Relaxed surfaces of Li4AlSbO6 (C2)

Miller indices refer to the conventional cell with roughly a = 5.1 Å, b = 8.8 Å, c = 5.1 Å, beta = 109.5°. A slab's termination, or an adsorbate's site, needn't be the most stable one. Unless it was free, the lattice is the bulk crystal's, which may come from another functional.

A (131) slab (5 Al, 20 Li, 30 O and 5 Sb atoms), relaxed in r2SCAN with the first 12 atoms held:
60
Lattice="6.5576 0 0 2.6582 7.8395 0 0 0 22.8482" pbc="T T F"
O 6.438 0.073 11.28
Li 0.696 1.936 11.333
O 3.891 5.082 11.33
Sb 4.542 0.658 11.421
O 2.71 1.42 11.387
Al 3.248 3.269 11.414
Li 5.898 4.568 11.392
Li 8.497 5.885 11.424
O 5.037 2.575 11.454
O 1.398 3.838 11.507
Li 4.513 7.211 11.483
O 6.535 6.638 11.568
O 5.449 2.854 7.013
O 2.429 1.382 7.09
Li 4.394 0.304 7.221
Li 3.366 3.188 7.228
Li 8.384 5.844 7.238
O 6.493 6.325 7.174
Li 4.699 7.132 7.209
Sb 7.187 1.995 7.349
O 7.706 3.897 7.331
O 6.439 0.166 7.388
Al 5.947 4.664 7.41
O 4.066 5.1 7.381
Li 6.61 6.506 9.238
Li 2.62 1.257 9.317
O 7.111 1.832 9.29
O 5.808 4.606 9.287
Sb 3.897 5.231 9.342
O 2.067 5.996 9.299
Al 9.145 7.838 9.331
O 4.643 0.571 9.43
Li 5.2 2.622 9.439
O 4.378 7.156 9.375
O 3.242 3.361 9.494
Li 7.791 3.959 9.478
O 3.193 3.345 13.342
Li 4.037 5.18 13.35
O 4.526 0.517 13.394
Li 2.568 1.321 13.415
Li 9.187 7.799 13.426
Sb 7.857 3.928 13.511
O 6.024 4.705 13.461
Al 6.56 6.544 13.502
O 7.223 2.038 13.561
Li 5.122 2.63 13.613
O 8.351 5.849 13.553
O 4.687 7.124 13.555
Al 7.052 1.967 15.418
O 6.471 6.699 15.427
O 0.07 0.103 15.507
Li 4.733 0.67 15.482
O 1.281 3.729 15.475
Sb 4.561 7.199 15.515
O 5.364 2.504 15.621
Li 8.502 5.857 15.638
Li 3.436 3.043 15.723
Li 5.755 4.41 15.656
O 2.271 1.264 15.814
O 3.966 5.443 15.916

A (10-1) slab (5 Al, 20 Li, 30 O and 5 Sb atoms), relaxed in r2SCAN:
60
Lattice="5.8739 0 0 0 8.7547 0 0 0 22.8487" pbc="T T F"
O 1.548 1.373 7.018
O 4.02 7.261 6.99
Li 0.325 3.073 7.183
Li 2.883 3.071 7.151
O 1.584 4.576 7.166
Li 0.076 5.825 7.17
Li 0.019 0.083 7.334
Sb 2.854 0.033 7.365
O 4.342 1.323 7.402
O 4.305 4.621 7.369
Al 2.805 5.835 7.405
O 1.523 7.31 7.366
O 5.714 2.921 9.245
O 3.002 0.154 9.307
Al 4.403 1.504 9.32
Li 1.451 4.394 9.252
Sb 4.401 4.421 9.325
O 2.973 5.828 9.271
O 5.775 0.17 9.442
Li 1.467 1.644 9.427
O 3.096 2.918 9.379
Li 1.364 7.202 9.376
Li 4.354 7.327 9.449
O 5.815 5.797 9.513
O 4.426 1.432 11.27
O 4.458 4.524 11.307
Li 2.903 0.017 11.424
Sb 5.84 0.053 11.424
Li 2.903 2.906 11.424
Li 5.84 2.981 11.424
Li 2.903 5.942 11.424
Al 5.84 5.851 11.424
O 1.269 7.306 11.381
O 1.347 4.524 11.542
O 4.537 7.306 11.468
O 1.38 1.432 11.579
O 5.865 5.797 13.336
O 0.03 0.17 13.406
Li 4.339 1.644 13.422
Li 1.452 7.327 13.4
O 2.804 0.154 13.542
Al 1.403 1.504 13.529
O 2.71 2.918 13.47
Sb 1.405 4.421 13.524
Li 4.442 7.202 13.472
O 0.091 2.921 13.604
Li 4.354 4.394 13.597
O 2.833 5.828 13.578
O 1.464 1.323 15.447
Al 3.001 5.835 15.444
Sb 2.952 0.033 15.483
Li 5.786 0.083 15.515
O 1.501 4.621 15.48
O 4.283 7.31 15.483
Li 2.923 3.071 15.697
Li 5.48 3.073 15.666
O 4.222 4.576 15.683
Li 5.729 5.825 15.679
O 4.258 1.373 15.831
O 1.786 7.261 15.859

A (001) slab (6 Al, 24 Li, 36 O and 6 Sb atoms), relaxed in r2SCAN:
72
Lattice="5.0554 0 0 0 8.7547 0 0 0 28.7068" pbc="T T F"
Li 0.252 5.693 7.56
Li 2.562 7.046 7.559
Li 4.227 1.385 7.713
O 3.607 5.809 8.398
O 0.854 7.237 8.414
O 3.371 8.52 8.414
O 0.893 1.421 8.522
O 3.307 2.821 8.522
O 0.826 4.217 8.486
Al 1.685 2.847 9.454
Sb 4.205 4.243 9.511
Al 4.258 7.209 9.547
Sb 1.702 8.702 9.496
Li 1.69 5.71 9.683
Li 4.254 1.392 9.926
O 2.565 4.176 10.608
O 4.924 5.771 10.631
O 2.64 7.305 10.585
O 0.063 8.495 10.602
O 2.42 1.387 10.667
O 0.121 2.937 10.663
Li 0.828 4.328 11.931
Li 3.386 5.859 11.933
Li 0.831 7.135 11.938
Li 0.913 1.549 11.978
Li 3.352 2.792 11.968
Li 3.296 8.683 11.968
O 4.352 1.432 13.252
O 1.601 2.937 13.278
O 4.185 4.182 13.28
O 1.818 5.802 13.257
O 4.119 7.312 13.263
O 1.661 8.555 13.268
Li 0 5.764 14.333
Sb 0.004 8.688 14.343
Li 2.535 1.386 14.374
Al 0.004 2.855 14.355
Sb 2.532 4.311 14.364
Al 2.531 7.232 14.351
O 3.472 2.935 15.443
O 0.875 4.177 15.439
O 0.935 7.315 15.429
O 3.406 8.559 15.427
O 0.717 1.425 15.45
O 3.239 5.809 15.455
Li 4.295 4.306 16.739
Li 1.623 5.926 16.729
Li 4.239 7.17 16.739
Li 4.205 1.481 16.774
Li 1.705 2.758 16.769
Li 1.707 8.706 16.776
O 0.116 5.764 18.04
O 2.415 7.315 18.044
O 2.667 1.394 18.076
O 4.951 2.928 18.122
O 2.473 4.118 18.105
O 5.026 8.553 18.099
Li 3.337 5.769 18.781
Li 0.845 1.333 19.024
Al 3.333 2.831 19.16
Sb 0.834 4.325 19.211
Sb 3.386 8.62 19.196
Al 0.851 7.224 19.253
O 1.643 5.798 20.185
O 4.284 7.198 20.185
O 1.71 8.595 20.22
O 3.984 1.432 20.309
O 1.681 2.86 20.293
O 4.22 4.143 20.293
Li 3.364 5.763 20.994
Li 2.283 1.316 21.147
Li 5.029 2.668 21.148

A (021) slab (4 Al, 16 Li, 24 O and 4 Sb atoms), relaxed in r2SCAN with the first 18 atoms held:
48
Lattice="5.0554 0 0 0.8452 6.5029 0 0 0 26.7862" pbc="T T F"
Sb 0.841 1.133 11.011
O 5.803 5.911 11.295
Li 5.055 3.977 11.458
O 4.243 1.847 11.833
Al 3.369 0.157 12.083
O 3.499 4.887 12.402
Li 2.528 2.939 12.599
O 1.78 1.012 12.755
Li 1.686 5.669 13.172
O 0.813 3.804 13.614
Li 5.055 1.87 13.773
O 4.084 0.006 13.878
Sb 4.214 4.689 14.248
O 3.276 2.965 14.532
Li 2.528 1.031 14.695
O 2.56 5.403 15.07
Al 1.686 3.713 15.32
O 0.972 1.94 15.639
O 4.879 3.089 7.159
Li 3.914 1.279 7.342
O 3.973 5.933 7.502
Sb 3.42 4.14 7.859
O 2.423 2.398 8.04
Li 1.705 0.331 8.369
O 1.719 4.776 8.623
Al 0.838 3.079 8.758
O 5.197 1.296 9.161
Li 5.133 5.868 9.276
O 4.338 3.937 9.578
Li 3.368 2.134 9.947
O 2.49 0.239 10.395
Li 2.497 4.794 10.538
O 1.57 2.935 10.661
Li 0.065 0.01 15.675
O 5.156 4.569 15.993
Li 4.218 2.663 16.314
O 3.301 0.87 16.724
Li 3.383 5.425 16.973
O 2.384 3.588 17.151
Sb 1.685 1.771 17.517
Li 0.781 4.696 17.812
O 1.63 6.499 17.868
Al 4.145 0.648 18.347
O 5.052 2.358 18.289
Li 3.772 3.607 18.846
O 4.383 5.499 18.805
O 2.728 1.571 19.178
Li 2.88 6.316 19.475
